Relaxed structures from a DFT study of these cases:
- tetrakis(tert-butoxo)hafnium adsorbed on a full inhibitor layer of acetylacetone (enol) (bound by Hacac → C5H7O2* + ½ H2; 2.5 per nm²) on bare Ru(0001)
- the reaction [C5H6O2]H* + Hf(OtBu)4 → [C5H6O2]Hf(OtBu)3* + tBuOH (Hf(OtBu)4 = tetrakis(tert-butoxo)hafnium) at a full inhibitor layer of acetylacetone (enol) (bound by Hacac → C5H7O2* + ½ H2; 2.5 per nm²) on bare Ru(0001)
- the reaction Hf(OtBu)4 → C16H35HfO4* + H* (by C-H scission; Hf(OtBu)4 = tetrakis(tert-butoxo)hafnium) at a full inhibitor layer of acetylacetone (enol) (bound by Hacac → C5H7O2* + ½ H2; 2.5 per nm²) on bare Ru(0001)
- the reaction Hf(OtBu)4 → Hf(OtBu)3* + OtBu* (Hf(OtBu)4 = tetrakis(tert-butoxo)hafnium) at a full inhibitor layer of acetylacetone (enol) (bound by Hacac → C5H7O2* + ½ H2; 2.5 per nm²) on bare Ru(0001)
- tetrakis(tert-butoxo)hafnium adsorbed on a full inhibitor layer of acetylacetone (enol) (bound by Hacac → C5H7O2* + ½ H2; 2.5 per nm²), less one molecule per cell, on bare Ru(0001)
- the reaction [C5H6O2]H* + Hf(OtBu)4 → [C5H6O2]Hf(OtBu)3* + tBuOH (Hf(OtBu)4 = tetrakis(tert-butoxo)hafnium) at a full inhibitor layer of acetylacetone (enol) (bound by Hacac → C5H7O2* + ½ H2; 2.5 per nm²), less one molecule per cell, on bare Ru(0001)
- the reaction Hf(OtBu)4 → C16H35HfO4* + H* (by C-H scission; Hf(OtBu)4 = tetrakis(tert-butoxo)hafnium) at a full inhibitor layer of acetylacetone (enol) (bound by Hacac → C5H7O2* + ½ H2; 2.5 per nm²), less one molecule per cell, on bare Ru(0001)
- the reaction Hf(OtBu)4 → Hf(OtBu)3* + OtBu* (Hf(OtBu)4 = tetrakis(tert-butoxo)hafnium) at a full inhibitor layer of acetylacetone (enol) (bound by Hacac → C5H7O2* + ½ H2; 2.5 per nm²), less one molecule per cell, on bare Ru(0001)

They can include metastable forms and reference structures, such as a clean host or a free molecule. Learned potentials proposed many of the starting structures, and made any amorphous part.

A slab (C31H57HfO10Ru100), relaxed in r2SCAN+rVV10 with the first 50 atoms held:
199
Lattice="13.485 0 0 -6.7425 11.6784 0 0 0 30" pbc="T T F"
Ru 0 1.557 6
Ru 2.697 1.557 6
Ru 5.394 1.557 6
Ru 8.091 1.557 6
Ru 10.788 1.557 6
Ru -1.349 3.893 6
Ru 1.348 3.893 6
Ru 4.045 3.893 6
Ru 6.742 3.893 6
Ru 9.439 3.893 6
Ru -2.697 6.229 6
Ru 0 6.229 6
Ru 2.697 6.229 6
Ru 5.394 6.229 6
Ru 8.091 6.229 6
Ru -4.046 8.564 6
Ru -1.349 8.564 6
Ru 1.348 8.564 6
Ru 4.045 8.564 6
Ru 6.742 8.564 6
Ru -5.394 10.9 6
Ru -2.697 10.9 6
Ru 0 10.9 6
Ru 2.697 10.9 6
Ru 5.394 10.9 6
Ru 1.348 0.779 8.126
Ru 4.045 0.779 8.126
Ru 6.742 0.779 8.126
Ru 9.439 0.779 8.126
Ru 12.136 0.779 8.126
Ru 0 3.114 8.126
Ru 2.697 3.114 8.126
Ru 5.394 3.114 8.126
Ru 8.091 3.114 8.126
Ru 10.788 3.114 8.126
Ru -1.349 5.45 8.126
Ru 1.348 5.45 8.126
Ru 4.045 5.45 8.126
Ru 6.742 5.45 8.126
Ru 9.439 5.45 8.126
Ru -2.697 7.786 8.126
Ru 0 7.786 8.126
Ru 2.697 7.786 8.126
Ru 5.394 7.786 8.126
Ru 8.091 7.786 8.126
Ru -4.046 10.121 8.126
Ru -1.349 10.121 8.126
Ru 1.348 10.121 8.126
Ru 4.045 10.121 8.126
Ru 6.742 10.121 8.126
Ru 5.391 1.562 10.246
Ru 1.352 3.893 10.24
Ru 4.04 3.896 10.243
Ru 6.746 3.891 10.246
Ru -2.707 6.231 10.249
Ru 2.706 6.223 10.246
Ru 5.393 6.228 10.237
Ru -2.711 10.901 10.247
Ru 0.007 10.914 10.243
Ru 2.711 10.906 10.227
Ru -0.001 1.557 10.25
Ru 2.693 1.557 10.256
Ru 8.097 1.551 10.264
Ru 10.785 1.553 10.253
Ru -1.346 3.892 10.251
Ru 9.439 3.895 10.254
Ru 0.006 6.22 10.258
Ru 8.09 6.238 10.266
Ru -4.05 8.564 10.257
Ru -1.354 8.568 10.251
Ru 1.35 8.574 10.25
Ru 4.045 8.559 10.277
Ru 6.743 8.567 10.276
Ru -5.391 10.894 10.254
Ru 5.386 10.907 10.256
Ru 1.345 0.772 12.308
Ru 4.003 0.792 12.294
Ru 6.681 0.78 12.303
Ru 12.178 0.765 12.302
Ru 0.013 3.086 12.289
Ru 2.701 3.068 12.285
Ru 5.369 3.091 12.266
Ru 8.089 3.107 12.318
Ru 10.838 3.104 12.281
Ru -1.338 5.43 12.272
Ru 6.741 5.421 12.274
Ru 9.46 5.43 12.337
Ru -2.674 7.796 12.307
Ru -0.012 7.79 12.255
Ru 2.673 7.809 12.306
Ru 5.39 7.793 12.328
Ru -1.383 10.144 12.269
Ru 1.302 10.105 12.313
Ru 4.079 10.134 12.292
Ru -4.041 10.171 12.297
Ru 6.715 10.159 12.297
Ru 4.074 5.384 12.425
Ru 1.3 5.454 12.358
Ru 8.095 7.833 12.361
Ru 9.495 0.805 12.464
O 6.775 0.66 14.417
H 6.932 5.218 14.405
C 4.832 5.839 14.397
C -3.825 7.007 14.45
O 2.575 7.547 14.415
O -2.696 7.664 14.362
C 0.797 10.077 14.443
C 1.049 11.48 14.447
C 9.401 1.738 14.457
O 8.298 2.637 14.507
C 3.493 5.351 14.52
C 9.691 5.57 14.496
C 1.011 5.734 14.537
C 2.34 6.231 14.454
O 5.054 7.238 14.522
C 9.132 0.338 14.565
H 7.499 2.007 14.58
H 11.034 3.18 14.613
H 4.108 7.611 14.596
C 8.414 7.755 14.608
H 7.495 7.187 14.724
H -0.23 9.806 14.704
H -2.817 5.201 14.801
H 0.252 6.463 14.81
H 5.773 3.986 14.903
H 3.336 4.346 14.895
C 5.977 5.054 14.95
H 1.553 9.428 14.874
H 0.867 4.747 14.963
H 8.871 5.062 14.996
H 7.061 10.628 15.048
H 3.154 11.369 14.981
H 2.021 1.825 15.126
C 10.605 2.314 15.14
H 11.393 1.562 15.208
H 4.515 1.965 15.231
H 6.215 9.077 15.227
C -5.112 8.983 15.309
C 7.066 9.661 15.571
O -4.073 9.54 15.805
H -3.582 11.563 15.845
H 6.184 5.348 15.986
H 10.324 2.66 16.143
C 1.971 2.047 16.199
H -1.642 6.849 16.166
C 4.488 2.13 16.314
H 1.868 3.129 16.312
H 0.397 8.302 16.415
H 4.539 3.202 16.51
H 1.077 1.577 16.615
H 6.98 9.867 16.643
O 3.269 0.101 16.788
H 5.365 1.651 16.755
C 3.218 1.576 16.927
C -1.56 6.57 17.216
H 6.588 7.403 17.206
H -0.963 5.658 17.3
H 7.89 6.209 17.337
C 0.457 8.038 17.47
H -2.566 6.363 17.592
H 1.127 7.181 17.569
Hf -3.421 9.767 17.849
C 7.141 6.769 17.901
O -1.74 8.871 17.857
C -0.926 7.706 18.009
H 0.883 8.883 18.015
O -4.72 8.453 18.332
C 3.136 1.89 18.401
H 6.442 6.063 18.356
H 3.042 2.971 18.52
H 2.273 1.409 18.859
H 4.031 1.555 18.92
C 7.828 7.608 18.973
H 6.293 9.127 19.002
H 9.306 6.095 19.404
C -0.855 7.349 19.489
O -3.369 10.759 19.519
H -0.221 6.473 19.636
C 6.816 8.48 19.709
C 8.574 6.698 19.945
H -1.851 7.119 19.872
H -0.437 8.176 20.066
H 6.076 7.867 20.226
H 5.499 0.534 20.252
H -0.871 10.484 20.265
H 7.324 9.11 20.442
H 7.88 6.024 20.451
H 9.095 7.288 20.697
C -2.899 10.944 20.844
C -1.409 11.277 20.789
H 3.255 1.354 21.032
H -2.597 8.826 21.146
H 1.988 0.189 21.447
C 3.059 0.395 21.51
C -3.118 9.653 21.629
H -4.183 9.418 21.671
H -0.992 11.38 21.793
H 3.333 0.476 22.563
H -2.746 9.749 22.651

A slab (C27H47HfO9Ru100), relaxed in r2SCAN+rVV10 with the first 50 atoms held:
184
Lattice="13.485 0 0 -6.7425 11.6784 0 0 0 30" pbc="T T F"
Ru 0 1.557 6
Ru 2.697 1.557 6
Ru 5.394 1.557 6
Ru 8.091 1.557 6
Ru 10.788 1.557 6
Ru -1.349 3.893 6
Ru 1.348 3.893 6
Ru 4.045 3.893 6
Ru 6.742 3.893 6
Ru 9.439 3.893 6
Ru -2.697 6.229 6
Ru 0 6.229 6
Ru 2.697 6.229 6
Ru 5.394 6.229 6
Ru 8.091 6.229 6
Ru -4.046 8.564 6
Ru -1.349 8.564 6
Ru 1.348 8.564 6
Ru 4.045 8.564 6
Ru 6.742 8.564 6
Ru -5.394 10.9 6
Ru -2.697 10.9 6
Ru 0 10.9 6
Ru 2.697 10.9 6
Ru 5.394 10.9 6
Ru 1.348 0.779 8.126
Ru 4.045 0.779 8.126
Ru 6.742 0.779 8.126
Ru 9.439 0.779 8.126
Ru 12.136 0.779 8.126
Ru 0 3.114 8.126
Ru 2.697 3.114 8.126
Ru 5.394 3.114 8.126
Ru 8.091 3.114 8.126
Ru 10.788 3.114 8.126
Ru -1.349 5.45 8.126
Ru 1.348 5.45 8.126
Ru 4.045 5.45 8.126
Ru 6.742 5.45 8.126
Ru 9.439 5.45 8.126
Ru -2.697 7.786 8.126
Ru 0 7.786 8.126
Ru 2.697 7.786 8.126
Ru 5.394 7.786 8.126
Ru 8.091 7.786 8.126
Ru -4.046 10.121 8.126
Ru -1.349 10.121 8.126
Ru 1.348 10.121 8.126
Ru 4.045 10.121 8.126
Ru 6.742 10.121 8.126
Ru -1.346 3.898 10.246
Ru 1.355 3.898 10.242
Ru 4.044 3.892 10.237
Ru 6.744 3.89 10.246
Ru 2.705 6.218 10.241
Ru 5.39 6.223 10.235
Ru 1.349 8.571 10.241
Ru 0.007 10.911 10.24
Ru 2.714 10.907 10.227
Ru 0.006 1.55 10.252
Ru 2.688 1.55 10.254
Ru 5.391 1.558 10.254
Ru 8.097 1.551 10.259
Ru 10.789 1.555 10.254
Ru 9.441 3.897 10.255
Ru -2.703 6.231 10.257
Ru 0.006 6.218 10.257
Ru 8.094 6.236 10.257
Ru -4.045 8.567 10.262
Ru -1.355 8.574 10.254
Ru 4.044 8.558 10.268
Ru 6.737 8.566 10.278
Ru -5.39 10.895 10.262
Ru -2.705 10.897 10.261
Ru 5.384 10.904 10.257
Ru 1.332 0.813 12.292
Ru 4.023 0.803 12.294
Ru 6.698 0.774 12.3
Ru 12.169 0.78 12.287
Ru 0.018 3.081 12.286
Ru 2.697 3.08 12.274
Ru 5.378 3.098 12.265
Ru 8.083 3.113 12.315
Ru 10.842 3.113 12.281
Ru -1.332 5.434 12.277
Ru 6.737 5.42 12.265
Ru 9.458 5.423 12.35
Ru -2.651 7.785 12.327
Ru -0.018 7.794 12.256
Ru 2.67 7.805 12.292
Ru 5.364 7.759 12.325
Ru 8.066 7.784 12.342
Ru -1.355 10.13 12.273
Ru 1.317 10.102 12.302
Ru 4.061 10.127 12.285
Ru 6.695 10.153 12.335
Ru 4.089 5.367 12.435
Ru 1.293 5.459 12.365
Ru -4.021 10.14 12.358
Ru 9.503 0.809 12.454
H 6.591 10.655 14.304
O 6.83 0.649 14.405
C 9.431 1.792 14.443
C 4.75 5.783 14.444
C 2.261 6.24 14.427
C -4.002 6.935 14.424
O 2.54 7.549 14.378
C 8.169 9.098 14.444
C 0.941 10.093 14.438
C 1.133 11.502 14.437
O 8.307 2.659 14.5
C 3.393 5.336 14.503
C 9.576 5.519 14.525
C 0.921 5.785 14.535
O 5.009 7.182 14.544
O -2.833 7.614 14.461
C 8.241 7.671 14.488
O -4.21 9.869 14.496
C 9.198 0.392 14.566
H 7.522 2.014 14.579
H 11.067 3.248 14.553
H 4.073 7.576 14.597
H 6.795 5.078 14.651
H 4.458 1.172 14.765
H 0.182 6.54 14.804
H 1.742 9.488 14.843
H -0.042 9.761 14.767
H 3.201 4.342 14.893
H 8.731 4.978 14.935
H -2.95 5.195 14.918
H 7.375 7.158 14.882
C 6.938 9.79 14.94
H 0.756 4.806 14.975
H 3.233 11.441 14.988
H 2.733 0.832 15.062
C 10.634 2.397 15.103
H 5.553 3.909 15.085
C 5.809 4.971 15.124
H 6.11 9.107 15.104
H 11.423 1.651 15.199
C 3.629 1.3 15.476
H 3.437 2.371 15.587
H 7.203 10.305 15.873
Hf -2.722 9.141 16.003
H 10.35 2.776 16.092
H 5.907 5.281 16.172
H 1.622 8.001 16.562
O -1 8.43 16.574
O -2.52 10.962 16.579
H 6.101 1.108 16.676
C 4 0.657 16.806
H 7.636 6.515 17.133
H 0.11 6.116 17.242
H 6.874 8.114 17.176
O -3.975 8.375 17.217
H 1.329 9.633 17.183
H 1.943 0.35 17.385
C 5.277 1.271 17.372
C 1.253 8.569 17.416
H 5.152 2.346 17.528
C -0.192 8.197 17.723
C 2.848 0.804 17.796
C 7.415 7.374 17.768
H 2.645 1.857 18.003
C -0.287 6.712 18.065
H -1.327 6.428 18.227
H 5.525 0.812 18.33
C 8.714 7.954 18.316
H 1.888 8.357 18.28
H 9.72 6.05 18.414
H 6.77 7.045 18.585
H -5.582 9.929 18.638
H -0.64 10.116 18.597
H 3.092 0.303 18.735
C -0.705 9.062 18.873
H 0.284 6.481 18.968
C 9.464 6.872 19.085
H -1.749 8.833 19.09
C -5.048 9.162 19.201
H -3.102 7.265 19.52
H -4.11 9.591 19.559
H -0.118 8.898 19.779
H 8.842 6.48 19.892
H 7.832 8.879 20.064
